Relaxed surfaces of Fe5VP6O24 (R3)

Miller indices refer to the conventional cell with roughly a = 8.6 Å, c = 20.5 Å. A slab's termination, or an adsorbate's site, needn't be the most stable one. Unless it was free, the lattice is the bulk crystal's, which may come from another functional.

A (10-14) slab (10 Fe, 48 O, 12 P and 2 V atoms, net moment 10 μB), relaxed in r2SCAN+U with the first 28 atoms held:
72
Lattice="8.5577 0 0 0.0174 11.9623 0 0 0 23.2527" pbc="T T F"
O 5.122 4.219 8.794
O 3.439 10.262 8.796
O 1.701 8.423 9.292
O 6.92 2.467 9.354
O 5.74 11.165 9.415
P 1.22 4.917 9.54
O 2.729 5.179 9.489
P 7.282 10.933 9.468
Fe 8.55 7.92 9.996
V 8.543 1.893 10.065
O 0.846 3.54 10.118
O 7.683 9.62 10.115
O 3.636 0.394 10.237
O 4.933 6.384 10.326
O 7.852 0.075 10.394
O 0.563 5.933 10.523
O 3.365 2.794 10.565
Fe 4.257 4.482 10.671
O 5.235 8.784 10.675
Fe 4.269 10.416 10.733
O 1.465 1.199 11.173
P 2.999 1.469 11.174
P 5.544 7.429 11.264
O 5.945 3.911 11.367
O 7.076 7.178 11.39
O 2.586 9.8 11.371
O 7.74 2.17 11.873
O 0.859 8.025 11.964
O 0.56 0.134 6.145
O 8.192 6.073 6.082
O 7.808 8.597 6.182
O 0.962 2.636 6.363
Fe 0.17 10.224 6.639
Fe 8.439 4.259 6.659
O 5.975 6.89 6.796
P 7.455 7.228 6.843
P 1.201 1.245 6.991
O 1.845 9.575 7.047
O 6.767 3.492 7.06
O 2.697 0.884 7.176
O 3.603 7.943 7.789
O 5.081 1.813 7.896
O 7.769 10.997 8.039
O 0.635 5.026 8.163
Fe 4.716 6.418 8.207
P 2.647 9.01 8.244
Fe 4.055 0.278 8.344
P 5.951 3.019 8.278
O 7.855 7.328 8.336
O 0.658 1.29 8.449
P 6.871 3.352 12.416
O 3.627 5.154 12.378
Fe 0.177 6.045 12.396
P 1.63 9.289 12.424
O 4.869 11.061 12.43
Fe 8.118 11.864 12.466
O 3.459 1.39 12.617
O 5.047 7.413 12.742
O 7.768 4.506 12.908
O 0.74 10.382 12.939
O 6.065 2.785 13.617
O 1.543 5.534 13.658
O 2.476 8.747 13.673
P 3.041 5.182 13.77
P 5.351 11.14 13.87
O 6.851 11.338 13.894
Fe 4.354 2.162 14.039
V 4.088 8.135 14.06
O 3.354 3.841 14.478
O 4.955 9.7 14.517
O 3.657 6.399 14.614
O 4.651 0.315 14.672

A (10-14) slab with OH added as an adsorbate (10 Fe, 1 H, 49 O, 12 P and 2 V atoms, net moment 9 μB), relaxed in r2SCAN+U with the first 22 atoms held:
74
Lattice="8.5577 0 0 0.0174 11.9623 0 0 0 23.2527" pbc="T T F"
O 4.651 0.315 6.081
O 3.657 6.399 6.139
O 4.955 9.7 6.236
O 3.354 3.841 6.275
Fe 4.354 2.162 6.714
V 4.088 8.135 6.693
P 5.351 11.14 6.883
O 6.851 11.338 6.859
P 3.041 5.182 6.983
O 6.065 2.785 7.136
O 1.543 5.534 7.095
O 2.476 8.747 7.08
O 7.768 4.506 7.845
O 0.74 10.382 7.814
O 5.047 7.413 8.012
O 3.459 1.39 8.136
P 6.871 3.352 8.337
P 1.63 9.289 8.329
O 4.869 11.061 8.323
Fe 8.118 11.864 8.287
O 3.627 5.154 8.375
Fe 0.177 6.045 8.357
O 7.727 2.142 8.824
O 0.851 8.042 8.788
O 7.112 7.141 9.302
O 5.941 3.837 9.408
O 2.623 9.74 9.366
P 5.618 7.416 9.483
O 1.467 1.185 9.566
P 2.982 1.475 9.578
Fe 4.294 10.372 10.035
Fe 4.289 4.481 10.127
O 5.279 8.748 10.099
O 3.395 2.762 10.228
O 0.713 5.981 10.183
O 0.895 3.551 10.264
O 7.856 0.177 10.4
O 3.625 0.349 10.43
O 4.971 6.356 10.387
O 7.692 9.714 10.506
V 0.042 1.945 10.65
Fe 0.025 8.013 10.791
P 1.282 4.833 11.059
O 2.759 5.074 11.25
P 7.291 10.945 11.301
O 5.755 11.168 11.284
O 7.169 2.662 11.384
O 1.53 8.736 11.617
O 5.229 4.174 12.01
O 3.463 10.325 12.022
O 0.8 1.596 12.17
O 7.741 7.149 12.222
Fe 4.163 0.241 12.315
O 0.552 4.779 12.362
P 6.079 3.014 12.501
Fe 4.695 6.538 12.511
O 5.342 1.702 12.693
P 2.586 9.154 12.655
O 7.804 10.998 12.7
O 3.486 7.97 12.921
O 2.855 1.069 13.391
P 1.397 1.431 13.689
O 6.881 3.391 13.744
P 7.449 7.168 13.754
O 5.981 6.776 13.9
O 1.929 9.725 13.896
Fe 8.534 4.274 14.04
O 1.24 2.832 14.29
O 7.81 8.519 14.322
O 0.657 0.377 14.416
Fe 0.134 10.314 14.373
O 8.269 6.053 14.505
O 8.219 10.533 16.112
H 7.82 9.745 16.497

A (10-14) slab with OH added as an adsorbate (10 Fe, 1 H, 49 O, 12 P and 2 V atoms, net moment 11 μB), relaxed in r2SCAN+U with the first 22 atoms held:
74
Lattice="8.5577 0 0 0.0174 11.9623 0 0 0 23.2527" pbc="T T F"
O 4.651 0.315 6.081
O 3.657 6.399 6.139
O 4.955 9.7 6.236
O 3.354 3.841 6.275
Fe 4.354 2.162 6.714
V 4.088 8.135 6.693
P 5.351 11.14 6.883
O 6.851 11.338 6.859
P 3.041 5.182 6.983
O 6.065 2.785 7.136
O 1.543 5.534 7.095
O 2.476 8.747 7.08
O 7.768 4.506 7.845
O 0.74 10.382 7.814
O 5.047 7.413 8.012
O 3.459 1.39 8.136
P 6.871 3.352 8.337
P 1.63 9.289 8.329
O 4.869 11.061 8.323
Fe 8.118 11.864 8.287
O 3.627 5.154 8.375
Fe 0.177 6.045 8.357
O 7.722 2.168 8.848
O 0.836 8.04 8.761
O 7.102 7.155 9.288
O 5.922 3.865 9.383
O 2.621 9.722 9.37
O 1.446 1.176 9.519
P 5.612 7.435 9.476
P 2.95 1.453 9.569
Fe 4.276 10.389 10.044
Fe 4.261 4.412 10.064
O 5.241 8.742 10.108
O 3.398 2.728 10.24
O 0.712 6.01 10.208
O 7.753 0.153 10.384
O 3.575 0.322 10.439
O 0.984 3.607 10.374
O 4.992 6.355 10.394
O 7.619 9.691 10.502
V 0.047 1.947 10.651
Fe 8.511 8.003 10.734
P 1.322 4.895 11.111
O 2.829 5.2 11.239
P 7.238 10.943 11.288
O 5.686 11.131 11.337
O 7.174 2.897 11.435
O 1.472 8.697 11.548
O 5.11 4.242 12.019
O 7.66 7.078 12.135
O 3.404 10.254 12.052
O 0.765 1.444 12.174
Fe 4.146 0.281 12.322
Fe 4.481 6.339 12.338
P 6.045 3.078 12.458
O 0.755 4.919 12.499
O 5.293 1.758 12.602
P 2.524 9.074 12.592
O 3.426 7.821 12.748
O 7.772 10.964 12.684
O 2.836 1.072 13.413
O 5.761 6.717 13.612
P 7.279 7.111 13.633
P 1.339 1.34 13.669
O 6.715 3.458 13.789
O 1.859 9.482 13.889
Fe 8.428 4.216 13.979
O 7.55 8.467 14.221
O 1.074 2.73 14.277
Fe 0.083 10.24 14.323
O 0.706 0.232 14.43
O 7.977 5.992 14.458
O 8.162 10.363 16.067
H 7.696 9.588 16.395

A (10-14) slab with O added as an adsorbate (10 Fe, 49 O, 12 P and 2 V atoms, net moment 10 μB), relaxed in r2SCAN+U with the first 22 atoms held:
73
Lattice="8.5577 0 0 0.0174 11.9623 0 0 0 23.2527" pbc="T T F"
O 4.651 0.315 6.081
O 3.657 6.399 6.139
O 4.955 9.7 6.236
O 3.354 3.841 6.275
Fe 4.354 2.162 6.714
V 4.088 8.135 6.693
P 5.351 11.14 6.883
O 6.851 11.338 6.859
P 3.041 5.182 6.983
O 6.065 2.785 7.136
O 1.543 5.534 7.095
O 2.476 8.747 7.08
O 7.768 4.506 7.845
O 0.74 10.382 7.814
O 5.047 7.413 8.012
O 3.459 1.39 8.136
P 6.871 3.352 8.337
P 1.63 9.289 8.329
O 4.869 11.061 8.323
Fe 8.118 11.864 8.287
O 3.627 5.154 8.375
Fe 0.177 6.045 8.357
O 7.718 2.162 8.84
O 0.834 8.04 8.761
O 7.103 7.145 9.292
O 5.929 3.882 9.381
O 2.621 9.721 9.371
O 1.454 1.181 9.529
P 5.615 7.436 9.475
P 2.96 1.454 9.573
Fe 4.277 10.39 10.045
Fe 4.264 4.421 10.066
O 5.257 8.75 10.099
O 3.416 2.728 10.24
O 0.726 5.999 10.202
O 7.777 0.139 10.387
O 3.58 0.323 10.445
O 0.981 3.593 10.368
O 4.985 6.364 10.398
O 7.635 9.678 10.53
V 0.042 1.937 10.646
Fe 8.524 7.986 10.739
P 1.325 4.88 11.109
O 2.829 5.176 11.254
P 7.248 10.937 11.296
O 5.699 11.138 11.335
O 7.128 2.812 11.393
O 1.501 8.652 11.547
O 5.143 4.253 12.025
O 3.418 10.238 12.038
O 7.664 7.071 12.141
O 0.774 1.444 12.19
Fe 4.152 0.275 12.331
Fe 4.527 6.334 12.361
P 6.054 3.067 12.46
O 0.724 4.903 12.483
O 5.266 1.775 12.65
P 2.548 9.056 12.586
O 7.773 10.982 12.696
O 3.461 7.816 12.761
O 2.835 1.026 13.432
O 5.793 6.717 13.647
P 7.311 7.109 13.648
P 1.34 1.331 13.675
O 6.775 3.447 13.761
O 1.872 9.484 13.872
Fe 8.472 4.215 14.007
O 7.595 8.474 14.211
O 1.109 2.726 14.294
Fe 0.095 10.22 14.298
O 0.698 0.235 14.453
O 8.017 5.997 14.47
O 8.168 10.37 16.025

A (10-14) slab with O added as an adsorbate (10 Fe, 49 O, 12 P and 2 V atoms, net moment 10 μB), relaxed in r2SCAN+U with the first 22 atoms held:
73
Lattice="8.5577 0 0 0.0174 11.9623 0 0 0 23.2527" pbc="T T F"
O 4.651 0.315 6.081
O 3.657 6.399 6.139
O 4.955 9.7 6.236
O 3.354 3.841 6.275
Fe 4.354 2.162 6.714
V 4.088 8.135 6.693
P 5.351 11.14 6.883
O 6.851 11.338 6.859
P 3.041 5.182 6.983
O 6.065 2.785 7.136
O 1.543 5.534 7.095
O 2.476 8.747 7.08
O 7.768 4.506 7.845
O 0.74 10.382 7.814
O 5.047 7.413 8.012
O 3.459 1.39 8.136
P 6.871 3.352 8.337
P 1.63 9.289 8.329
O 4.869 11.061 8.323
Fe 8.118 11.864 8.287
O 3.627 5.154 8.375
Fe 0.177 6.045 8.357
O 7.735 2.161 8.822
O 0.869 8.023 8.777
O 7.12 7.148 9.302
O 5.932 3.851 9.4
O 2.614 9.751 9.365
P 5.621 7.411 9.483
O 1.478 1.219 9.587
P 2.99 1.483 9.585
Fe 4.294 10.364 10.012
Fe 4.27 4.492 10.118
O 5.276 8.742 10.094
O 3.428 2.763 10.238
O 7.819 0.122 10.314
O 0.638 5.984 10.265
O 3.622 0.338 10.436
O 5.003 6.347 10.399
O 7.727 9.655 10.421
O 0.916 3.583 10.456
V 0.018 1.928 10.634
Fe 0.066 7.966 10.748
P 1.282 4.879 11.182
P 7.292 10.9 11.17
O 2.773 5.145 11.273
O 5.766 11.104 11.278
O 7.09 2.601 11.39
O 1.705 8.503 11.499
O 3.48 10.235 11.99
O 5.251 4.216 12.063
Fe 4.139 0.209 12.311
O 0.775 1.36 12.279
O 7.798 7.505 12.381
P 6.052 2.98 12.502
O 0.627 4.935 12.549
Fe 4.813 6.349 12.576
P 2.705 8.985 12.55
O 7.867 10.948 12.564
O 5.19 1.732 12.68
O 3.669 7.886 12.912
O 2.818 0.747 13.519
P 1.354 1.198 13.701
O 6.85 3.264 13.766
O 1.914 9.492 13.78
P 7.447 7.462 13.874
O 6.122 6.77 14.034
Fe 0.247 10.288 14.025
Fe 0.035 3.984 14.06
O 1.239 2.542 14.429
O 0.636 0.117 14.531
O 7.603 8.876 14.47
O 0.048 6.686 14.711
O 8.281 5.39 15.225

A (10-14) slab with O added as an adsorbate (10 Fe, 49 O, 12 P and 2 V atoms, net moment 12 μB), relaxed in r2SCAN+U with the first 22 atoms held:
73
Lattice="8.5577 0 0 0.0174 11.9623 0 0 0 23.2527" pbc="T T F"
O 4.651 0.315 6.081
O 3.657 6.399 6.139
O 4.955 9.7 6.236
O 3.354 3.841 6.275
Fe 4.354 2.162 6.714
V 4.088 8.135 6.693
P 5.351 11.14 6.883
O 6.851 11.338 6.859
P 3.041 5.182 6.983
O 6.065 2.785 7.136
O 1.543 5.534 7.095
O 2.476 8.747 7.08
O 7.768 4.506 7.845
O 0.74 10.382 7.814
O 5.047 7.413 8.012
O 3.459 1.39 8.136
P 6.871 3.352 8.337
P 1.63 9.289 8.329
O 4.869 11.061 8.323
Fe 8.118 11.864 8.287
O 3.627 5.154 8.375
Fe 0.177 6.045 8.357
O 7.723 2.17 8.848
O 0.84 8.038 8.764
O 7.104 7.156 9.289
O 5.922 3.867 9.382
O 2.62 9.724 9.371
O 1.45 1.178 9.525
P 5.615 7.437 9.475
P 2.953 1.455 9.571
Fe 4.276 10.39 10.043
Fe 4.261 4.419 10.066
O 5.244 8.744 10.106
O 3.402 2.731 10.24
O 0.702 6.003 10.212
O 7.757 0.151 10.367
O 3.579 0.326 10.442
O 0.978 3.599 10.375
O 4.997 6.357 10.396
O 7.625 9.687 10.493
V 0.048 1.943 10.654
Fe 8.522 8.001 10.735
P 1.319 4.888 11.111
O 2.823 5.192 11.235
P 7.239 10.943 11.269
O 5.69 11.136 11.325
O 7.16 2.879 11.433
O 1.488 8.684 11.55
O 5.119 4.256 12.028
O 3.419 10.247 12.041
O 0.751 1.43 12.185
O 7.674 7.1 12.156
Fe 4.147 0.283 12.325
Fe 4.527 6.338 12.353
P 6.046 3.081 12.465
O 0.745 4.905 12.498
O 5.273 1.774 12.621
P 2.549 9.062 12.587
O 3.456 7.813 12.734
O 7.777 10.975 12.663
O 2.821 1.044 13.419
O 5.789 6.733 13.643
P 1.325 1.318 13.679
P 7.308 7.118 13.659
O 6.726 3.463 13.79
O 1.893 9.47 13.887
Fe 8.44 4.213 13.995
O 7.595 8.477 14.244
O 1.066 2.708 14.29
Fe 0.093 10.204 14.257
O 0.695 0.206 14.445
O 8.007 5.996 14.471
O 8.059 10.413 16.01

A (10-14) slab with O added as an adsorbate (10 Fe, 49 O, 12 P and 2 V atoms, net moment 10 μB), relaxed in r2SCAN+U with the first 22 atoms held:
73
Lattice="8.5577 0 0 0.0174 11.9623 0 0 0 23.2527" pbc="T T F"
O 4.651 0.315 6.081
O 3.657 6.399 6.139
O 4.955 9.7 6.236
O 3.354 3.841 6.275
Fe 4.354 2.162 6.714
V 4.088 8.135 6.693
P 5.351 11.14 6.883
O 6.851 11.338 6.859
P 3.041 5.182 6.983
O 6.065 2.785 7.136
O 1.543 5.534 7.095
O 2.476 8.747 7.08
O 7.768 4.506 7.845
O 0.74 10.382 7.814
O 5.047 7.413 8.012
O 3.459 1.39 8.136
P 6.871 3.352 8.337
P 1.63 9.289 8.329
O 4.869 11.061 8.323
Fe 8.118 11.864 8.287
O 3.627 5.154 8.375
Fe 0.177 6.045 8.357
O 7.723 2.168 8.847
O 0.837 8.039 8.762
O 7.101 7.155 9.288
O 5.923 3.867 9.382
O 2.622 9.723 9.369
O 1.45 1.176 9.524
P 5.612 7.437 9.476
P 2.953 1.454 9.571
Fe 4.276 10.391 10.045
Fe 4.261 4.417 10.066
O 5.242 8.745 10.107
O 3.401 2.73 10.24
O 0.708 6.006 10.208
O 7.758 0.151 10.38
O 3.581 0.326 10.441
O 0.982 3.603 10.37
O 4.991 6.358 10.396
O 7.622 9.688 10.501
V 0.047 1.946 10.651
Fe 8.513 7.999 10.732
P 1.32 4.891 11.11
O 2.825 5.195 11.239
P 7.241 10.942 11.282
O 5.691 11.132 11.339
O 7.163 2.881 11.428
O 1.481 8.684 11.542
O 5.116 4.249 12.023
O 3.408 10.249 12.045
O 7.663 7.082 12.14
O 0.761 1.444 12.179
Fe 4.147 0.284 12.326
Fe 4.498 6.339 12.348
P 6.047 3.08 12.46
O 0.745 4.908 12.496
O 5.283 1.767 12.617
P 2.531 9.068 12.585
O 3.435 7.819 12.749
O 7.783 10.965 12.677
O 2.828 1.055 13.418
O 5.773 6.725 13.624
P 7.291 7.115 13.641
P 1.332 1.335 13.673
O 6.727 3.461 13.785
O 1.86 9.483 13.878
Fe 8.437 4.219 13.993
O 7.567 8.475 14.22
O 1.077 2.726 14.284
Fe 0.078 10.212 14.297
O 0.693 0.231 14.439
O 7.992 5.999 14.461
O 8.142 10.389 16.019

A (10-14) slab with O2H added as an adsorbate (10 Fe, 1 H, 50 O, 12 P and 2 V atoms, net moment 9.6 μB), relaxed in r2SCAN+U with the first 22 atoms held:
75
Lattice="8.5577 0 0 0.0174 11.9623 0 0 0 23.2527" pbc="T T F"
O 4.651 0.315 6.081
O 3.657 6.399 6.139
O 4.955 9.7 6.236
O 3.354 3.841 6.275
Fe 4.354 2.162 6.714
V 4.088 8.135 6.693
P 5.351 11.14 6.883
O 6.851 11.338 6.859
P 3.041 5.182 6.983
O 6.065 2.785 7.136
O 1.543 5.534 7.095
O 2.476 8.747 7.08
O 7.768 4.506 7.845
O 0.74 10.382 7.814
O 5.047 7.413 8.012
O 3.459 1.39 8.136
P 6.871 3.352 8.337
P 1.63 9.289 8.329
O 4.869 11.061 8.323
Fe 8.118 11.864 8.287
O 3.627 5.154 8.375
Fe 0.177 6.045 8.357
O 7.71 2.139 8.821
O 0.857 8.034 8.782
O 7.114 7.16 9.297
O 5.939 3.856 9.4
O 2.619 9.738 9.37
P 5.619 7.431 9.478
O 1.469 1.195 9.56
P 2.977 1.477 9.578
Fe 4.29 10.392 10.037
Fe 4.281 4.471 10.097
O 5.26 8.754 10.096
O 3.416 2.756 10.236
O 0.678 5.989 10.217
O 0.935 3.581 10.307
O 7.833 0.109 10.395
O 3.618 0.35 10.444
O 4.998 6.361 10.39
O 7.669 9.649 10.517
V 0.02 1.935 10.616
Fe 8.568 7.962 10.771
P 1.313 4.845 11.076
O 2.795 5.145 11.212
P 7.276 10.906 11.278
O 5.742 11.14 11.327
O 7.112 2.674 11.396
O 1.54 8.662 11.603
O 5.217 4.247 12.029
O 3.444 10.292 12.012
O 0.795 1.442 12.23
Fe 4.118 0.291 12.336
O 7.726 7.145 12.251
O 0.683 4.818 12.441
P 6.062 3.045 12.487
Fe 4.746 6.44 12.461
P 2.631 9.077 12.589
O 5.247 1.775 12.716
O 7.8 10.903 12.693
O 3.554 7.901 12.838
O 2.822 0.964 13.513
P 1.32 1.318 13.683
O 6.835 3.424 13.757
P 7.44 7.145 13.778
O 5.949 6.801 13.901
O 1.967 9.586 13.881
Fe 8.532 4.21 14.024
Fe 0.222 10.235 14.209
O 1.112 2.688 14.379
O 7.807 8.514 14.353
O 0.643 0.215 14.471
O 8.221 6.02 14.53
O 0.028 10.114 16.225
O 0.844 10.946 16.915
H 0.819 10.558 17.808

A (10-14) slab with O2H added as an adsorbate (10 Fe, 1 H, 50 O, 12 P and 2 V atoms, net moment 9.5 μB), relaxed in r2SCAN+U with the first 22 atoms held:
75
Lattice="8.5577 0 0 0.0174 11.9623 0 0 0 23.2527" pbc="T T F"
O 4.651 0.315 6.081
O 3.657 6.399 6.139
O 4.955 9.7 6.236
O 3.354 3.841 6.275
Fe 4.354 2.162 6.714
V 4.088 8.135 6.693
P 5.351 11.14 6.883
O 6.851 11.338 6.859
P 3.041 5.182 6.983
O 6.065 2.785 7.136
O 1.543 5.534 7.095
O 2.476 8.747 7.08
O 7.768 4.506 7.845
O 0.74 10.382 7.814
O 5.047 7.413 8.012
O 3.459 1.39 8.136
P 6.871 3.352 8.337
P 1.63 9.289 8.329
O 4.869 11.061 8.323
Fe 8.118 11.864 8.287
O 3.627 5.154 8.375
Fe 0.177 6.045 8.357
O 7.71 2.139 8.82
O 0.853 8.037 8.781
O 7.113 7.155 9.303
O 5.939 3.855 9.401
O 2.618 9.737 9.372
P 5.617 7.43 9.48
O 1.472 1.193 9.56
P 2.98 1.477 9.579
Fe 4.287 10.389 10.036
Fe 4.281 4.474 10.096
O 5.263 8.756 10.092
O 3.421 2.755 10.237
O 0.691 5.992 10.214
O 0.94 3.582 10.294
O 7.831 0.112 10.394
O 3.621 0.349 10.444
O 4.99 6.362 10.389
O 7.67 9.65 10.517
V 0.024 1.938 10.612
Fe 0.011 7.962 10.772
P 1.315 4.843 11.073
O 2.796 5.136 11.226
P 7.277 10.907 11.277
O 5.743 11.14 11.334
O 7.124 2.683 11.4
O 1.545 8.657 11.599
O 5.223 4.246 12.033
O 3.445 10.289 12.007
O 0.804 1.446 12.226
Fe 4.13 0.29 12.331
O 7.737 7.155 12.259
O 0.664 4.809 12.428
P 6.07 3.046 12.49
Fe 4.741 6.419 12.474
P 2.64 9.07 12.583
O 5.258 1.774 12.713
O 7.806 10.907 12.69
O 3.561 7.898 12.839
O 2.831 0.967 13.509
P 1.329 1.32 13.679
O 6.84 3.423 13.763
P 7.445 7.146 13.784
O 5.957 6.799 13.907
O 1.973 9.577 13.877
Fe 8.538 4.211 14.023
Fe 0.234 10.227 14.193
O 1.118 2.689 14.378
O 7.814 8.514 14.366
O 0.655 0.212 14.465
O 8.234 6.022 14.531
O 0.143 10.133 16.24
O 1.187 10.765 16.811
H 1.101 10.515 17.749

A (10-14) slab with O2H added as an adsorbate (10 Fe, 1 H, 50 O, 12 P and 2 V atoms, net moment 7 μB), relaxed in r2SCAN+U with the first 22 atoms held:
75
Lattice="8.5577 0 0 0.0174 11.9623 0 0 0 23.2527" pbc="T T F"
O 4.651 0.315 6.081
O 3.657 6.399 6.139
O 4.955 9.7 6.236
O 3.354 3.841 6.275
Fe 4.354 2.162 6.714
V 4.088 8.135 6.693
P 5.351 11.14 6.883
O 6.851 11.338 6.859
P 3.041 5.182 6.983
O 6.065 2.785 7.136
O 1.543 5.534 7.095
O 2.476 8.747 7.08
O 7.768 4.506 7.845
O 0.74 10.382 7.814
O 5.047 7.413 8.012
O 3.459 1.39 8.136
P 6.871 3.352 8.337
P 1.63 9.289 8.329
O 4.869 11.061 8.323
Fe 8.118 11.864 8.287
O 3.627 5.154 8.375
Fe 0.177 6.045 8.357
O 7.707 2.136 8.819
O 0.859 8.033 8.784
O 7.11 7.164 9.297
O 5.94 3.853 9.402
O 2.619 9.739 9.371
P 5.614 7.433 9.479
O 1.468 1.189 9.554
P 2.975 1.481 9.577
Fe 4.289 10.398 10.037
Fe 4.283 4.478 10.109
O 5.25 8.756 10.096
O 3.405 2.763 10.231
O 0.666 5.981 10.218
O 0.918 3.571 10.31
O 7.825 0.102 10.388
O 3.624 0.36 10.446
O 4.992 6.366 10.394
O 7.654 9.647 10.492
V 0.012 1.921 10.609
Fe 8.562 7.97 10.757
P 1.304 4.837 11.075
O 2.782 5.142 11.208
P 7.28 10.894 11.278
O 7.105 2.645 11.413
O 5.748 11.136 11.352
O 1.512 8.702 11.606
O 5.217 4.239 12.019
O 3.432 10.311 12.004
O 0.805 1.401 12.208
O 7.742 7.155 12.243
Fe 4.107 0.289 12.342
O 0.68 4.802 12.445
P 6.05 3.039 12.489
Fe 4.746 6.505 12.475
P 2.602 9.112 12.59
O 5.221 1.779 12.736
O 7.834 10.878 12.678
O 3.512 7.935 12.867
O 2.794 0.92 13.543
P 1.291 1.277 13.669
O 6.818 3.431 13.762
P 7.46 7.191 13.767
O 5.964 6.893 13.909
O 1.958 9.647 13.889
Fe 8.511 4.217 14.023
Fe 0.218 10.26 14.199
O 7.852 8.563 14.333
O 1.048 2.632 14.376
O 0.59 0.164 14.453
O 8.219 6.046 14.518
O 0.448 9.989 16.037
O 1.44 10.724 16.596
H 1.574 10.263 17.445

A (10-14) slab with O2H added as an adsorbate (10 Fe, 1 H, 50 O, 12 P and 2 V atoms, net moment 9 μB), relaxed in r2SCAN+U with the first 22 atoms held:
75
Lattice="8.5577 0 0 0.0174 11.9623 0 0 0 23.2527" pbc="T T F"
O 4.651 0.315 6.081
O 3.657 6.399 6.139
O 4.955 9.7 6.236
O 3.354 3.841 6.275
Fe 4.354 2.162 6.714
V 4.088 8.135 6.693
P 5.351 11.14 6.883
O 6.851 11.338 6.859
P 3.041 5.182 6.983
O 6.065 2.785 7.136
O 1.543 5.534 7.095
O 2.476 8.747 7.08
O 7.768 4.506 7.845
O 0.74 10.382 7.814
O 5.047 7.413 8.012
O 3.459 1.39 8.136
P 6.871 3.352 8.337
P 1.63 9.289 8.329
O 4.869 11.061 8.323
Fe 8.118 11.864 8.287
O 3.627 5.154 8.375
Fe 0.177 6.045 8.357
O 7.715 2.136 8.813
O 0.859 8.035 8.787
O 7.113 7.165 9.305
O 5.945 3.845 9.407
O 2.617 9.744 9.371
P 5.613 7.427 9.483
O 1.475 1.196 9.571
P 2.984 1.483 9.58
Fe 4.287 10.388 10.032
Fe 4.292 4.483 10.11
O 5.253 8.754 10.093
O 3.417 2.764 10.234
O 0.676 5.993 10.221
O 0.93 3.587 10.295
O 7.843 0.105 10.389
O 3.628 0.357 10.443
O 4.992 6.356 10.385
O 7.66 9.644 10.533
V 0.02 1.942 10.601
Fe 0.013 7.958 10.779
P 1.311 4.846 11.074
O 2.791 5.143 11.216
P 7.273 10.911 11.271
O 5.741 11.144 11.32
O 7.118 2.64 11.392
O 1.521 8.714 11.61
O 5.224 4.205 12.028
O 3.439 10.319 12.025
O 0.807 1.469 12.247
Fe 4.128 0.279 12.331
O 7.771 7.164 12.286
O 0.674 4.809 12.436
P 6.07 3.019 12.492
Fe 4.684 6.443 12.501
P 2.609 9.113 12.608
O 5.271 1.741 12.734
O 7.79 10.936 12.694
O 3.511 7.942 12.89
O 2.838 0.971 13.532
P 1.36 1.382 13.674
O 6.865 3.394 13.75
P 7.437 7.13 13.798
O 5.959 6.793 13.916
O 1.926 9.656 13.883
Fe 8.537 4.226 14.032
Fe 0.149 10.173 14.171
O 1.164 2.731 14.399
O 7.808 8.496 14.403
O 0.638 0.284 14.482
O 8.235 6.015 14.55
H 0.389 0.202 15.824
O 8.314 10.465 16.179
O 0.071 11.625 16.702

A (10-14) slab with O2H added as an adsorbate (10 Fe, 1 H, 50 O, 12 P and 2 V atoms, net moment 9 μB), relaxed in r2SCAN+U with the first 22 atoms held:
75
Lattice="8.5577 0 0 0.0174 11.9623 0 0 0 23.2527" pbc="T T F"
O 4.651 0.315 6.081
O 3.657 6.399 6.139
O 4.955 9.7 6.236
O 3.354 3.841 6.275
Fe 4.354 2.162 6.714
V 4.088 8.135 6.693
P 5.351 11.14 6.883
O 6.851 11.338 6.859
P 3.041 5.182 6.983
O 6.065 2.785 7.136
O 1.543 5.534 7.095
O 2.476 8.747 7.08
O 7.768 4.506 7.845
O 0.74 10.382 7.814
O 5.047 7.413 8.012
O 3.459 1.39 8.136
P 6.871 3.352 8.337
P 1.63 9.289 8.329
O 4.869 11.061 8.323
Fe 8.118 11.864 8.287
O 3.627 5.154 8.375
Fe 0.177 6.045 8.357
O 7.714 2.136 8.813
O 0.857 8.037 8.786
O 7.113 7.161 9.305
O 5.944 3.846 9.407
O 2.617 9.74 9.372
P 5.614 7.424 9.483
O 1.474 1.195 9.569
P 2.983 1.482 9.58
Fe 4.288 10.386 10.031
Fe 4.291 4.481 10.112
O 5.254 8.752 10.095
O 3.417 2.76 10.236
O 0.686 5.997 10.218
O 0.932 3.589 10.28
O 7.843 0.106 10.389
O 3.624 0.353 10.442
O 4.991 6.355 10.386
O 7.663 9.644 10.534
V 0.021 1.945 10.599
Fe 0.017 7.959 10.78
P 1.312 4.842 11.069
O 2.79 5.138 11.223
P 7.273 10.912 11.268
O 5.742 11.142 11.317
O 7.129 2.649 11.393
O 1.522 8.715 11.616
O 5.223 4.2 12.028
O 3.443 10.318 12.029
O 0.811 1.476 12.246
Fe 4.128 0.277 12.33
O 7.77 7.154 12.279
O 0.662 4.795 12.425
P 6.073 3.017 12.493
Fe 4.692 6.451 12.501
P 2.612 9.114 12.613
O 5.285 1.731 12.726
O 7.79 10.941 12.693
O 3.511 7.941 12.896
O 2.845 0.982 13.526
P 1.363 1.38 13.673
O 6.864 3.391 13.753
P 7.445 7.129 13.794
O 5.966 6.799 13.918
O 1.932 9.658 13.889
Fe 8.539 4.223 14.03
Fe 0.153 10.182 14.165
O 1.157 2.725 14.404
O 7.827 8.495 14.392
O 0.661 0.272 14.483
O 8.241 6.014 14.546
H 0.263 0.237 15.813
O 8.185 10.504 16.142
O 8.424 11.684 16.656
